Relaxed structures from a DFT study of an adatom of Mo on free-standing monolayer 1T-PtS2

They can include metastable forms and reference structures, such as a clean host or a free molecule. Learned potentials proposed many of the starting structures, and made any amorphous part.

A slab (MoPt25S50, charge +2, net moment 2 μB), relaxed in HSE06:
76
Lattice="17.6268 0 0 -8.8134 15.2653 0 0 0 18" pbc="T T F"
S 15.655 1.139 7.077
S 8.79 0.999 7.25
S 12.333 0.992 7.239
S 7.002 4.065 7.244
S 10.544 4.09 7.192
S 14.121 4.089 7.239
S 8.794 7.169 7.244
S 12.344 7.154 7.25
S 0.012 4.036 7.321
S 3.465 4.037 7.334
S -1.747 7.124 7.301
S 1.751 7.118 7.315
S 5.259 7.141 7.279
S -3.514 10.198 7.339
S 0.004 10.175 7.328
S 3.525 10.191 7.315
S 7.05 10.246 7.334
S -1.775 13.21 7.339
S 1.771 13.216 7.301
S 5.325 13.237 7.321
S 1.786 0.966 7.379
S 5.21 0.969 7.354
S 10.58 10.27 7.353
S -5.291 13.232 7.437
S 8.871 13.236 7.379
Pt 17.467 0.093 8.329
Pt 8.794 3.062 8.445
Pt 12.301 3.075 8.414
Pt 10.559 6.12 8.445
Pt 10.57 0.007 8.485
Pt 14.063 0.061 8.476
Pt 5.278 3.049 8.521
Pt 15.793 3.056 8.476
Pt -0.001 6.091 8.537
Pt 3.519 6.101 8.525
Pt 7.039 6.113 8.469
Pt 14.092 6.109 8.485
Pt -5.285 9.161 8.528
Pt -1.754 9.151 8.544
Pt 1.768 9.157 8.54
Pt 5.29 9.168 8.524
Pt 8.812 9.171 8.521
Pt 0.012 12.209 8.545
Pt 3.538 12.222 8.537
Pt -1.762 15.263 8.529
Pt 1.778 3.024 8.591
Pt -3.505 12.201 8.607
Pt 7.083 12.214 8.591
Pt -7.029 12.212 8.681
Pt -5.277 15.247 8.681
S 7.064 2.058 9.717
S 10.564 2.073 9.664
S 14.028 2.078 9.69
S -1.789 5.071 9.743
S 5.307 5.088 9.722
S 8.807 5.092 9.668
S 12.301 5.08 9.663
S -3.54 8.114 9.735
S 3.544 8.131 9.742
S 7.061 8.126 9.722
S 10.564 8.119 9.717
S 0.017 14.274 9.735
S 3.527 14.279 9.743
S 3.549 2.06 9.833
S 1.765 5.082 9.775
S 0.006 8.123 9.76
S -5.256 11.138 9.837
S -1.73 11.176 9.791
S 1.782 11.199 9.761
S 5.295 11.197 9.775
S 8.805 11.163 9.832
S -3.46 14.248 9.837
S -0.03 1.988 9.854
S 7.077 14.297 9.853
S -6.712 14.052 10.24
Mo -8.596 15.14 10.923

A slab (MoPt25S50, charge +2, net moment 4 μB), relaxed in HSE06:
76
Lattice="17.6268 0 0 -8.8134 15.2653 0 0 0 18" pbc="T T F"
S 10.551 4.056 7.416
S 14.092 4.09 7.444
S 5.28 7.11 7.441
S 12.333 7.137 7.438
S 8.805 0.978 7.49
S 12.38 0.952 7.526
S 15.752 1.109 7.528
S 7.023 4.028 7.45
S 0.013 4.099 7.514
S 3.532 4.056 7.494
S -1.753 7.144 7.485
S 1.77 7.139 7.493
S 8.81 7.166 7.457
S 7.055 10.074 7.465
S -3.507 10.187 7.537
S 0.009 10.184 7.521
S 3.526 10.194 7.522
S -1.782 13.211 7.549
S 1.787 13.22 7.541
S 5.187 0.951 7.592
S 10.587 10.229 7.58
S 1.75 0.998 7.69
S -5.326 13.18 7.727
S 5.37 13.212 7.723
S 8.823 13.308 8.081
Pt 10.564 6.095 8.648
Pt 5.281 3.037 8.734
Pt 8.804 3.037 8.678
Pt -1.793 3.138 8.74
Pt 12.318 3.062 8.662
Pt 0.006 6.138 8.725
Pt 3.536 6.109 8.701
Pt 7.05 6.08 8.653
Pt 14.092 6.119 8.679
Pt -5.261 9.124 8.737
Pt 5.281 9.117 8.709
Pt 8.811 9.114 8.723
Pt -1.744 9.156 8.744
Pt 1.768 9.161 8.739
Pt 1.766 15.26 8.746
Pt 1.781 3.121 8.782
Pt -3.482 12.183 8.83
Pt 0.011 12.211 8.756
Pt 3.513 12.203 8.804
Pt -1.769 15.254 8.755
Pt 14.102 0.045 8.867
Pt 6.97 12.061 8.926
Pt -5.3 15.235 8.934
Pt -0.061 0.308 8.978
Pt -6.927 12.09 9.036
S 10.569 2.059 9.918
S 5.317 5.085 9.904
S 8.811 5.073 9.884
S 12.307 5.089 9.87
S -1.783 5.158 9.947
S -3.514 8.111 9.945
S 3.533 8.125 9.945
S 7.051 8.081 9.919
S 10.582 8.092 9.937
S 7.066 2.038 9.951
S 3.534 2.079 10.039
S 14.043 2.142 9.968
S 1.781 5.155 9.962
S 0.013 8.149 9.965
S 5.213 11.087 10.038
S -1.715 11.172 10.001
S 1.751 11.184 9.984
S 0.004 14.262 9.967
S 3.5 14.254 10.043
S -0.006 2.303 10.074
S -5.158 11.05 10.092
S -3.461 14.233 10.069
S 8.789 11.042 10.361
Mo 8.747 13.393 10.451
S 7.033 14.929 10.531
S -6.633 13.953 10.584

A slab (MoPt25S50, charge +2, net moment 2 μB), relaxed in HSE06:
76
Lattice="17.6268 0 0 -8.8134 15.2653 0 0 0 18" pbc="T T F"
S 10.554 4.055 7.424
S 5.276 7.099 7.438
S 12.333 7.14 7.445
S 7.046 10.05 7.442
S 8.808 0.977 7.497
S 12.391 0.952 7.54
S 7.024 4.022 7.454
S 0.01 4.101 7.526
S 3.529 4.052 7.499
S 14.093 4.091 7.457
S -1.755 7.146 7.492
S 1.769 7.137 7.496
S 8.81 7.162 7.457
S -3.508 10.189 7.541
S 0.009 10.186 7.52
S 3.527 10.192 7.514
S 1.791 13.223 7.54
S 5.187 0.949 7.597
S 15.761 1.113 7.551
S 10.585 10.237 7.588
S -1.781 13.213 7.552
S 1.738 0.998 7.704
S -5.329 13.177 7.732
S 5.379 13.224 7.714
S 8.832 13.315 8.099
Pt 5.28 3.035 8.739
Pt 8.805 3.035 8.684
Pt 12.321 3.063 8.673
Pt -3.536 6.123 8.688
Pt 0.005 6.142 8.733
Pt 3.534 6.107 8.705
Pt 7.049 6.076 8.652
Pt 10.563 6.096 8.654
Pt -5.263 9.129 8.743
Pt 5.278 9.11 8.701
Pt 8.805 9.113 8.716
Pt -1.744 9.159 8.747
Pt 1.769 9.163 8.736
Pt -1.793 3.144 8.756
Pt 1.778 3.123 8.792
Pt -3.482 12.185 8.834
Pt 0.015 12.212 8.755
Pt 3.523 12.204 8.794
Pt -1.768 15.253 8.76
Pt 1.771 15.259 8.751
Pt 14.11 0.044 8.883
Pt 6.989 12.051 8.873
Pt -5.305 15.236 8.935
Pt -0.066 0.31 9.006
Pt -6.926 12.097 9.049
S 10.57 2.057 9.927
S 5.317 5.084 9.906
S 8.81 5.073 9.888
S 12.306 5.092 9.878
S 3.532 8.126 9.945
S 7.048 8.079 9.913
S 10.577 8.097 9.939
S 7.066 2.037 9.957
S 3.533 2.078 10.044
S 14.044 2.145 9.986
S -1.785 5.166 9.959
S 1.78 5.157 9.97
S -3.515 8.117 9.95
S 0.015 8.155 9.968
S 5.233 11.089 10.013
S -1.712 11.176 10.002
S 1.761 11.187 9.977
S 3.505 14.247 10.045
S 0.007 14.262 9.969
S -0.007 2.31 10.09
S -5.155 11.053 10.1
S -3.465 14.234 10.072
S 8.782 11.043 10.367
Mo 8.727 13.385 10.479
S -6.662 13.974 10.573
S 7.031 14.934 10.576

A slab (MoPt25S50, charge +1, net moment 3 μB), relaxed in HSE06:
76
Lattice="17.6268 0 0 -8.8134 15.2653 0 0 0 18" pbc="T T F"
S 15.669 1.131 7.06
S 8.796 1.014 7.218
S 12.319 1.009 7.201
S 0.01 4.056 7.248
S 7.017 4.067 7.228
S 10.547 4.088 7.184
S 14.098 4.094 7.199
S -1.757 7.128 7.242
S 5.275 7.133 7.242
S 12.334 7.142 7.217
S 8.8 7.156 7.228
S 1.764 13.225 7.244
S 1.807 0.969 7.326
S 5.236 0.993 7.301
S 3.504 4.052 7.277
S 1.761 7.121 7.252
S -3.517 10.194 7.285
S 0.004 10.177 7.263
S 3.529 10.182 7.253
S 7.058 10.207 7.277
S 10.573 10.235 7.3
S -1.772 13.217 7.286
S 5.308 13.232 7.25
S 8.88 13.218 7.327
S -5.279 13.226 7.385
Pt 17.52 0.064 8.328
Pt 10.567 0.006 8.447
Pt 14.061 0.042 8.428
Pt 8.8 3.061 8.432
Pt 12.308 3.072 8.4
Pt 15.809 3.07 8.426
Pt 10.564 6.116 8.431
Pt 14.093 6.113 8.445
Pt 7.056 0 8.485
Pt 1.775 3.044 8.509
Pt 5.283 3.053 8.491
Pt 0 6.1 8.471
Pt 3.524 6.106 8.476
Pt 7.044 6.111 8.451
Pt -5.283 9.156 8.484
Pt -1.753 9.153 8.487
Pt 1.769 9.158 8.478
Pt 5.289 9.163 8.476
Pt 8.813 9.165 8.491
Pt 0.012 12.209 8.488
Pt 3.532 12.218 8.472
Pt 7.068 12.208 8.511
Pt -7.016 12.2 8.627
Pt -3.499 12.199 8.554
Pt -5.26 15.243 8.627
S 10.569 2.058 9.646
S 14.051 2.067 9.647
S 12.317 5.086 9.645
S -0.029 2.01 9.688
S 7.065 2.047 9.692
S -1.778 5.087 9.686
S 1.76 5.093 9.708
S 5.298 5.095 9.694
S 8.81 5.092 9.66
S -3.527 8.123 9.693
S 0.008 8.128 9.7
S 3.534 8.138 9.696
S 7.052 8.131 9.694
S 10.575 8.125 9.691
S -1.723 11.173 9.737
S 1.78 11.196 9.701
S 5.284 11.197 9.709
S 0.016 14.261 9.694
S 3.521 14.265 9.688
S 7.063 14.286 9.692
S 3.532 2.061 9.772
S -5.243 11.13 9.786
S 8.796 11.177 9.772
S -3.447 14.242 9.786
S -6.646 14.014 10.144
Mo -8.508 15.086 10.94

A slab (MoPt25S50, charge +1, net moment 3 μB), relaxed in HSE06:
76
Lattice="17.6268 0 0 -8.8134 15.2653 0 0 0 18" pbc="T T F"
S 7.024 9.934 7.387
S 7.019 4.004 7.519
S 10.54 4.048 7.479
S 14.084 4.097 7.513
S 5.257 7.073 7.493
S 8.798 7.14 7.49
S 12.326 7.141 7.491
S -1.755 7.153 7.546
S 8.811 0.969 7.58
S 12.377 0.956 7.605
S 15.753 1.123 7.617
S 3.53 4.044 7.57
S 0.01 4.102 7.588
S 1.77 7.137 7.563
S -3.503 10.198 7.598
S 0.016 10.194 7.588
S 3.532 10.2 7.587
S 10.586 10.23 7.62
S -1.767 13.217 7.633
S 1.81 13.224 7.631
S 5.197 0.947 7.677
S 1.754 0.995 7.761
S -5.311 13.198 7.786
S 5.429 13.223 7.829
S 8.847 13.305 8.108
Pt 12.314 3.072 8.733
Pt -3.541 6.131 8.739
Pt 7.041 6.067 8.701
Pt 10.555 6.1 8.7
Pt 5.277 9.099 8.749
Pt 8.786 9.096 8.723
Pt 5.277 3.03 8.815
Pt 8.803 3.032 8.754
Pt -1.8 3.152 8.817
Pt 0.002 6.145 8.793
Pt 3.527 6.1 8.774
Pt -5.268 9.132 8.787
Pt -1.743 9.164 8.806
Pt 1.776 9.165 8.803
Pt 0.028 12.212 8.835
Pt -1.763 15.25 8.845
Pt 1.777 15.258 8.837
Pt 1.772 3.118 8.857
Pt 7.056 11.989 8.89
Pt -3.48 12.188 8.9
Pt 3.557 12.203 8.878
Pt 14.109 0.059 8.96
Pt -5.3 15.237 9.008
Pt -0.057 0.306 9.054
Pt -6.928 12.098 9.082
S 8.809 5.079 9.942
S 12.302 5.106 9.931
S 7.047 8.074 9.938
S 7.065 2.038 10.036
S 10.573 2.065 9.997
S 14.035 2.173 10.048
S 5.312 5.086 9.973
S -1.792 5.178 10.016
S 1.764 5.154 10.04
S -3.518 8.123 10.002
S 3.526 8.119 10.017
S 10.575 8.099 9.978
S 0.012 8.156 10.028
S 1.778 11.183 10.05
S 3.524 2.081 10.119
S -0.02 2.31 10.147
S -5.16 11.055 10.146
S 5.283 11.061 10.063
S -1.709 11.172 10.07
S -3.467 14.23 10.148
S 3.519 14.249 10.125
S 0.013 14.256 10.057
S 8.89 11.021 10.378
Mo 8.636 13.356 10.474
S -6.696 13.964 10.613
S 7.014 14.977 10.596

A slab (MoPt25S50, charge +1, net moment 5 μB), relaxed in HSE06:
76
Lattice="17.6268 0 0 -8.8134 15.2653 0 0 0 18" pbc="T T F"
S 1.786 1.031 6.941
S 15.842 1.031 6.941
S 7.047 4.068 6.939
S 10.583 4.068 6.938
S 8.814 7.13 6.938
S 8.814 13.203 6.942
S 5.28 1.006 6.968
S 8.814 1.007 6.955
S 12.348 1.006 6.968
S 0.001 4.065 6.985
S 3.511 4.069 6.968
S 14.117 4.069 6.969
S -1.754 7.125 6.979
S 1.757 7.125 6.979
S 5.279 7.129 6.955
S 12.349 7.13 6.955
S -3.52 10.182 6.979
S 0.001 10.177 6.985
S 3.522 10.183 6.979
S 7.046 10.191 6.968
S 10.583 10.191 6.968
S -5.293 13.233 6.985
S -1.765 13.224 6.979
S 1.767 13.224 6.979
S 5.295 13.233 6.985
Pt 0.001 0 8.114
Pt 3.536 0.012 8.204
Pt 7.053 0.001 8.19
Pt 10.575 0.001 8.19
Pt 14.093 0.013 8.204
Pt 1.779 3.055 8.205
Pt 5.296 3.057 8.176
Pt 8.815 3.054 8.165
Pt 12.333 3.057 8.176
Pt 15.849 3.055 8.205
Pt -3.526 6.108 8.19
Pt 0.001 6.105 8.208
Pt 3.528 6.108 8.19
Pt 7.052 6.106 8.165
Pt 10.576 6.106 8.164
Pt -5.287 9.157 8.19
Pt -1.761 9.159 8.205
Pt 1.764 9.16 8.205
Pt 5.289 9.158 8.19
Pt 8.814 9.152 8.176
Pt -3.526 12.213 8.207
Pt 0.001 12.212 8.205
Pt 3.527 12.213 8.209
Pt 7.058 12.197 8.204
Pt 10.571 12.198 8.204
S 0 2.012 9.435
S 3.543 2.044 9.425
S 7.058 2.047 9.399
S 10.572 2.047 9.4
S 14.086 2.045 9.425
S -1.77 5.088 9.429
S 1.772 5.088 9.429
S 5.302 5.088 9.4
S 8.814 5.089 9.385
S 12.327 5.088 9.4
S -3.533 8.137 9.417
S 0.001 8.14 9.43
S 3.535 8.137 9.417
S 7.058 8.131 9.4
S 10.57 8.131 9.399
S -5.292 11.187 9.429
S -1.764 11.196 9.43
S 1.765 11.196 9.431
S 5.294 11.188 9.43
S 8.815 11.175 9.424
S -7.07 14.259 9.436
S -3.522 14.256 9.429
S 0.001 14.258 9.417
S 3.523 14.255 9.43
S 7.072 14.259 9.436
Mo 17.622 0 11.062

A slab (MoPt25S50, charge +1, net moment 1 μB), relaxed in HSE06:
76
Lattice="17.6268 0 0 -8.8134 15.2653 0 0 0 18" pbc="T T F"
S 7.025 9.938 7.381
S 7.017 4.006 7.511
S 10.538 4.051 7.468
S 14.082 4.1 7.498
S 5.258 7.074 7.485
S 8.798 7.143 7.483
S 12.325 7.142 7.48
S -1.754 7.153 7.534
S 8.809 0.971 7.569
S 12.374 0.957 7.59
S 15.739 1.13 7.59
S 3.53 4.045 7.56
S 0.01 4.102 7.573
S 1.771 7.138 7.551
S -3.502 10.199 7.588
S 0.017 10.195 7.577
S 3.533 10.201 7.578
S 10.588 10.231 7.61
S -1.767 13.218 7.622
S 1.811 13.224 7.619
S 5.194 0.948 7.668
S 1.753 0.993 7.748
S -5.31 13.198 7.778
S 5.431 13.222 7.819
S 8.852 13.302 8.096
Pt 8.802 3.034 8.745
Pt 12.313 3.073 8.719
Pt -3.541 6.131 8.727
Pt 7.041 6.068 8.693
Pt 10.555 6.101 8.691
Pt 5.278 9.101 8.741
Pt 8.787 9.1 8.715
Pt 5.276 3.03 8.807
Pt 1.772 3.116 8.844
Pt -1.802 3.152 8.799
Pt 0.002 6.144 8.78
Pt 3.527 6.1 8.765
Pt -5.267 9.133 8.777
Pt -1.742 9.164 8.794
Pt 1.776 9.166 8.792
Pt 0.028 12.213 8.823
Pt -1.764 15.251 8.835
Pt 1.777 15.259 8.824
Pt 14.108 0.061 8.943
Pt 7.059 11.992 8.888
Pt -3.479 12.188 8.891
Pt 3.558 12.204 8.867
Pt -0.059 0.303 9.027
Pt -5.302 15.234 9.002
Pt -6.925 12.096 9.074
S 8.809 5.08 9.933
S 12.303 5.106 9.919
S 7.048 8.078 9.931
S 7.065 2.038 10.027
S 10.574 2.066 9.985
S 14.035 2.174 10.032
S 5.312 5.087 9.965
S -1.791 5.176 10.002
S 1.763 5.152 10.028
S -3.517 8.123 9.991
S 3.525 8.12 10.008
S 10.576 8.101 9.969
S 0.013 8.155 10.016
S 1.778 11.184 10.038
S 0.014 14.257 10.045
S 3.521 2.081 10.11
S -0.023 2.304 10.128
S -5.157 11.053 10.138
S 5.283 11.062 10.055
S -1.707 11.172 10.059
S -3.465 14.23 10.138
S 3.519 14.251 10.112
S 8.892 11.031 10.374
Mo 8.648 13.366 10.462
S -6.672 13.947 10.619
S 7.013 14.975 10.577

A slab (MoPt25S50, charge -1, net moment 3 μB), relaxed in r2SCAN+rVV10:
76
Lattice="17.6178 0 0 -8.8089 15.2574 0 0 0 18" pbc="T T F"
S 15.631 1.211 7.434
S 10.498 4.06 7.441
S 14.039 4.134 7.45
S 7.038 9.922 7.367
S 8.787 0.987 7.542
S 12.314 0.993 7.521
S 6.999 4.004 7.512
S 0.011 4.093 7.539
S 1.778 7.127 7.515
S 5.26 7.064 7.478
S 8.786 7.095 7.461
S 12.303 7.133 7.454
S -1.757 7.152 7.498
S 0.023 10.192 7.54
S 3.545 10.196 7.544
S 3.53 4.027 7.55
S -3.501 10.197 7.569
S 10.579 10.216 7.587
S -1.762 13.217 7.603
S 1.797 13.23 7.574
S 5.202 0.954 7.659
S 5.397 13.257 7.733
S 1.742 0.941 7.763
S -5.271 13.201 7.756
S 8.815 13.331 8.002
Pt 12.29 3.088 8.694
Pt -3.545 6.14 8.719
Pt 7.031 6.065 8.716
Pt 10.546 6.096 8.702
Pt 5.285 9.107 8.746
Pt 8.809 9.094 8.732
Pt 10.573 0.003 8.802
Pt 5.263 3.023 8.83
Pt 8.784 3.036 8.754
Pt 1.754 3.087 8.842
Pt -1.813 3.163 8.768
Pt 0.002 6.136 8.762
Pt 3.52 6.089 8.765
Pt -5.261 9.13 8.777
Pt -1.735 9.16 8.784
Pt 1.783 9.161 8.774
Pt 0.034 12.206 8.813
Pt 3.561 12.21 8.837
Pt -1.762 15.241 8.843
Pt 14.066 0.084 8.872
Pt 17.442 0.3 8.918
Pt 7.043 12.062 8.882
Pt -3.475 12.179 8.9
Pt -6.928 12.083 9.049
Pt -5.297 15.211 9.027
S 12.308 5.11 9.943
S 10.567 2.066 9.995
S 14.016 2.189 10.006
S 1.747 5.14 10.036
S 5.289 5.087 10.009
S 8.802 5.079 9.97
S -1.79 5.186 10.012
S -3.499 8.124 10.013
S 0.02 8.149 10.019
S 3.523 8.119 10.019
S 7.048 8.079 9.961
S 10.586 8.097 9.995
S 1.784 11.173 10.043
S 7.055 2.03 10.065
S 3.497 2.073 10.143
S -0.064 2.279 10.108
S 5.28 11.082 10.054
S -1.687 11.155 10.08
S 0.023 14.238 10.066
S 3.512 14.25 10.093
S -5.124 11.028 10.179
S 8.775 11.051 10.248
S -3.437 14.205 10.178
Mo 8.701 13.451 10.417
S 6.964 14.998 10.523
S -6.607 13.91 10.633

A slab (MoPt25S50, charge -1, net moment 1 μB), relaxed in r2SCAN+rVV10:
76
Lattice="17.6178 0 0 -8.8089 15.2574 0 0 0 18" pbc="T T F"
S 15.628 1.216 7.441
S 7.031 9.936 7.382
S 12.315 0.991 7.531
S 7 4.006 7.526
S 10.497 4.059 7.453
S 14.039 4.134 7.461
S 1.777 7.127 7.531
S 5.258 7.064 7.493
S 8.783 7.081 7.465
S 12.303 7.128 7.461
S -1.756 7.151 7.51
S 8.788 0.989 7.553
S 3.529 4.027 7.568
S 0.011 4.095 7.553
S -3.497 10.195 7.572
S 0.024 10.191 7.552
S 3.541 10.195 7.558
S 10.583 10.212 7.585
S -1.756 13.22 7.609
S 1.797 13.23 7.583
S 5.204 0.958 7.669
S -5.248 13.223 7.739
S 5.396 13.25 7.744
S 1.747 0.945 7.769
S 8.817 13.323 8.037
Pt 12.29 3.087 8.705
Pt -3.546 6.14 8.73
Pt 7.031 6.066 8.73
Pt 10.545 6.096 8.711
Pt 8.808 9.103 8.735
Pt 10.573 0.003 8.813
Pt 5.262 3.024 8.846
Pt 8.784 3.036 8.768
Pt -1.815 3.165 8.781
Pt 0.001 6.137 8.777
Pt 3.52 6.09 8.781
Pt -5.259 9.126 8.777
Pt 5.283 9.108 8.759
Pt -1.736 9.16 8.794
Pt 1.782 9.16 8.789
Pt 0.034 12.206 8.823
Pt 3.557 12.209 8.849
Pt 14.066 0.081 8.879
Pt -0.178 0.311 8.926
Pt 1.753 3.087 8.857
Pt 7.034 12.05 8.897
Pt -3.473 12.18 8.901
Pt -1.761 15.242 8.852
Pt -6.912 12.069 9.043
Pt -5.288 15.215 9.027
S 10.568 2.066 10.007
S 14.016 2.185 10.016
S 5.289 5.089 10.027
S 8.802 5.08 9.983
S 12.306 5.11 9.953
S -1.792 5.187 10.026
S -3.5 8.125 10.022
S 0.018 8.149 10.034
S 3.522 8.119 10.035
S 7.051 8.084 9.97
S 10.582 8.101 9.994
S 7.055 2.03 10.078
S -0.068 2.281 10.12
S 1.747 5.14 10.052
S 5.271 11.08 10.072
S -1.688 11.156 10.089
S 1.781 11.174 10.057
S 0.022 14.239 10.076
S 3.512 14.25 10.104
S 3.495 2.07 10.159
S -5.123 11.03 10.174
S -3.436 14.202 10.183
S 8.787 11.059 10.282
Mo 8.69 13.443 10.408
S 6.968 14.989 10.531
S -6.615 13.891 10.618

A slab (MoPt25S50, charge -1, net moment 5 μB), relaxed in r2SCAN+rVV10:
76
Lattice="17.6178 0 0 -8.8089 15.2574 0 0 0 18" pbc="T T F"
S 15.499 1.225 7.049
S 8.78 1.029 7.349
S 12.256 1.041 7.284
S 0.01 4.051 7.329
S 10.516 4.102 7.321
S 14.036 4.124 7.284
S 12.309 7.14 7.349
S 5.306 13.225 7.329
S 1.863 0.944 7.418
S 5.278 1.001 7.422
S 3.526 4.047 7.395
S 7.022 4.075 7.371
S -1.766 7.124 7.354
S 1.772 7.111 7.353
S 5.283 7.122 7.373
S 8.792 7.141 7.371
S -3.516 10.183 7.424
S 0.008 10.168 7.369
S 3.537 10.169 7.353
S 7.068 10.182 7.395
S 10.582 10.187 7.422
S -1.767 13.213 7.424
S 1.757 13.227 7.354
S 8.924 13.174 7.418
S -5.263 13.211 7.538
Pt 17.555 0.038 8.333
Pt 14.038 0.049 8.509
Pt 12.292 3.076 8.532
Pt 15.786 3.077 8.509
Pt 10.555 0.008 8.587
Pt 1.77 3.024 8.611
Pt 5.28 3.044 8.648
Pt 8.79 3.061 8.599
Pt 0 6.087 8.584
Pt 3.522 6.095 8.614
Pt 7.038 6.109 8.62
Pt 10.554 6.116 8.599
Pt 14.08 6.115 8.588
Pt -5.271 9.144 8.649
Pt -1.744 9.143 8.627
Pt 1.775 9.148 8.601
Pt 5.293 9.162 8.614
Pt 8.814 9.164 8.648
Pt 0.02 12.198 8.627
Pt 3.538 12.215 8.584
Pt 7.076 12.214 8.611
Pt -1.744 15.252 8.649
Pt -3.489 12.187 8.72
Pt -7.001 12.186 8.78
Pt -5.244 15.228 8.78
S -0.067 1.977 9.732
S 7.065 14.328 9.732
S 10.565 2.046 9.815
S 14.044 2.065 9.754
S -1.764 5.078 9.827
S 1.746 5.077 9.844
S 12.32 5.086 9.815
S 0.021 8.115 9.846
S 1.793 11.184 9.846
S 5.286 11.209 9.844
S 3.53 14.248 9.827
S 7.059 2.038 9.879
S 3.513 2.053 9.926
S 5.282 5.092 9.875
S 8.802 5.091 9.855
S -3.501 8.129 9.882
S 3.528 8.136 9.85
S 7.041 8.139 9.875
S 10.574 8.127 9.879
S -1.7 11.154 9.908
S 8.789 11.19 9.926
S 0.02 14.227 9.882
S -5.22 11.112 9.976
S -3.423 14.223 9.976
S -6.573 13.967 10.389
Mo -8.5 15.08 10.951

A slab (MoPt25S50, charge -1, net moment 3 μB), relaxed in r2SCAN+rVV10:
76
Lattice="17.6178 0 0 -8.8089 15.2574 0 0 0 18" pbc="T T F"
S 1.949 1.099 7.024
S 12.217 1.05 7.05
S 10.43 4.162 6.992
S 5.32 1.015 7.112
S 8.789 1.006 7.1
S 3.516 4.091 7.126
S 7.018 4.103 7.074
S 12.346 7.111 7.138
S 5.273 7.153 7.143
S 8.784 7.165 7.121
S -0.025 4.047 7.202
S 14.15 4.004 7.216
S -1.753 7.106 7.171
S 1.753 7.126 7.173
S -3.52 10.161 7.161
S 0.007 10.164 7.178
S 3.53 10.206 7.245
S 10.557 10.196 7.221
S -5.308 13.206 7.189
S -1.754 13.214 7.155
S 1.796 13.2 7.208
S 15.868 0.997 7.29
S 7.038 10.233 7.266
S 8.718 13.222 7.447
S 5.371 13.24 7.463
Pt 5.296 3.062 8.343
Pt 8.789 3.07 8.306
Pt 12.284 3.052 8.302
Pt 10.555 6.103 8.342
Pt 0.112 0.05 8.441
Pt 3.566 0.005 8.387
Pt 7.055 0 8.381
Pt 10.546 0.009 8.385
Pt 1.811 3.059 8.382
Pt 0 6.096 8.427
Pt 3.525 6.108 8.393
Pt 7.039 6.116 8.361
Pt 14.094 6.078 8.402
Pt -1.763 9.143 8.412
Pt 12.337 9.141 8.408
Pt 1.756 9.154 8.44
Pt -3.518 12.196 8.407
Pt 0 12.201 8.421
Pt 14.023 0.07 8.484
Pt -1.736 3.044 8.531
Pt 5.276 9.156 8.464
Pt 8.811 9.155 8.451
Pt -7.039 12.2 8.512
Pt 3.521 12.214 8.537
Pt 7.04 12.168 8.773
S 3.568 2.04 9.614
S 7.055 2.05 9.591
S 10.538 2.077 9.55
S 12.297 5.049 9.582
S 5.295 5.083 9.611
S 8.799 5.084 9.576
S -3.528 8.118 9.643
S 10.587 8.101 9.648
S -1.765 5.114 9.697
S 1.776 5.084 9.663
S -0.008 8.128 9.667
S 3.513 8.114 9.677
S 7.049 8.109 9.67
S -5.243 11.163 9.676
S -1.766 11.18 9.654
S 1.72 11.176 9.704
S -3.501 14.23 9.654
S -0.015 14.24 9.659
S -6.972 14.285 9.69
S 3.465 14.306 9.709
S 0.078 2.064 9.794
S 5.203 11.093 9.83
S 8.903 11.091 9.821
S 14.279 1.95 9.967
Mo 15.929 0.161 10.17
S 7.038 13.434 11.008

A slab (MoPt25S50, charge -1, net moment 3 μB), relaxed in HSE06:
76
Lattice="17.6268 0 0 -8.8134 15.2653 0 0 0 18" pbc="T T F"
S 10.431 4.167 7.041
S 12.239 1.038 7.136
S 1.952 1.098 7.105
S 7.023 4.102 7.126
S 5.323 1.012 7.179
S 8.802 1.002 7.169
S 3.519 4.087 7.185
S -1.748 7.113 7.228
S 1.76 7.136 7.228
S 12.358 7.119 7.194
S 5.279 7.158 7.192
S 8.791 7.171 7.171
S -3.517 10.17 7.225
S 0.013 10.174 7.244
S -1.75 13.221 7.226
S 14.167 4.003 7.28
S -0.014 4.054 7.258
S 3.536 10.22 7.316
S 10.567 10.209 7.29
S 7.047 10.265 7.341
S -5.313 13.214 7.272
S 1.81 13.208 7.292
S 15.884 0.985 7.39
S 5.387 13.245 7.571
S 8.721 13.227 7.554
Pt 8.793 3.073 8.342
Pt 12.287 3.057 8.342
Pt 3.573 0.007 8.444
Pt 7.063 0 8.429
Pt 10.558 0.01 8.444
Pt 1.823 3.069 8.429
Pt 5.305 3.064 8.383
Pt 3.532 6.113 8.426
Pt 7.046 6.119 8.39
Pt 10.561 6.11 8.372
Pt 14.105 6.083 8.438
Pt -5.277 9.146 8.45
Pt 0.113 0.053 8.526
Pt 0.006 6.104 8.463
Pt -1.759 9.149 8.453
Pt 1.762 9.16 8.484
Pt 5.281 9.158 8.504
Pt 8.823 9.155 8.492
Pt -3.515 12.203 8.458
Pt 0.005 12.208 8.472
Pt 14.048 0.078 8.572
Pt -1.723 3.047 8.577
Pt -7.039 12.205 8.579
Pt 3.528 12.221 8.605
Pt 7.048 12.138 8.849
S 3.579 2.05 9.641
S 7.061 2.054 9.612
S 10.54 2.085 9.574
S 5.303 5.088 9.624
S 8.805 5.09 9.585
S 12.302 5.062 9.594
S -1.758 5.124 9.713
S 1.786 5.101 9.682
S -3.524 8.121 9.661
S -0.004 8.133 9.686
S 3.521 8.112 9.693
S 7.057 8.107 9.684
S 10.597 8.104 9.665
S -5.235 11.162 9.708
S -1.762 11.184 9.68
S 1.721 11.176 9.737
S -3.494 14.236 9.687
S -0.015 14.247 9.692
S -6.961 14.291 9.741
S 0.099 2.081 9.807
S 3.467 14.315 9.761
S 5.202 11.076 9.874
S 8.919 11.074 9.863
S 14.325 1.958 10.017
Mo 15.955 0.184 10.298
S 7.057 13.382 10.959
